Computed properties of GdHAt2 (P63/mmc)

This crystal was derived from YHAt2 (P63/mmc; itself a constructed crystal) by replacing Y by Lu, then replacing Lu by Gd.

Method
rVV10: plane-wave DFT, gave the structure
HSE06+D3(BJ): hybrid DFT, at the rVV10 geometry

Computing times, on virtual CPUs of a shared Intel Xeon server
Method | k-points | One run
rVV10 | 11×11×3 | 2.3 min on 12 CPUs
HSE06+D3(BJ) | 10×10×3 | 14 min on 16 CPUs
One run is the wall time to compute the 8-atom cell from scratch, at fixed geometry with those k-points, plus any analysis of its bands, orbitals and charges, which differs between methods.

Spin-orbit coupling splits the 6p bands of At by 2 eV or more, so the gaps, masses and densities of states of a method without it are rough. rVV10: Without U the 4f levels lie too near the Fermi level. HSE06+D3(BJ): An open 4f shell can settle in one of several states, which need not be the lowest. Bulk GdHAt2 was computed with parallel spins. At its relaxed geometry under rVV10, one antiparallel start ends within 15 meV per magnetic atom, so the true order is left open. The geometry comes from the rVV10 functional, which tends to make lattice constants too large, by up to about 3%.

Structure
The crystal is hexagonal, P63/mmc (No. 194), with a = 4.121 Å, c = 15.927 Å. Its sites are H 2c (1/3, 2/3, 1/4); Gd 2b (0, 0, 1/4); At 4f (2/3, 1/3, 0.1086).

Properties
Band gap (eV): rVV10 gives 1.07, HSE06+D3(BJ) gives 2.85
Formation energy (eV/atom): rVV10 gives −1.185
Spin moment per atom (μB): rVV10 gives 1.75, HSE06+D3(BJ) gives 1.75
Volume per atom (Å³): rVV10 gives 29.28

In rVV10 the valence edge is mainly At p and H s; the conduction edge is mainly Gd f.

Stability
At 0 K, rVV10 finds no imaginary vibration at the zone centre.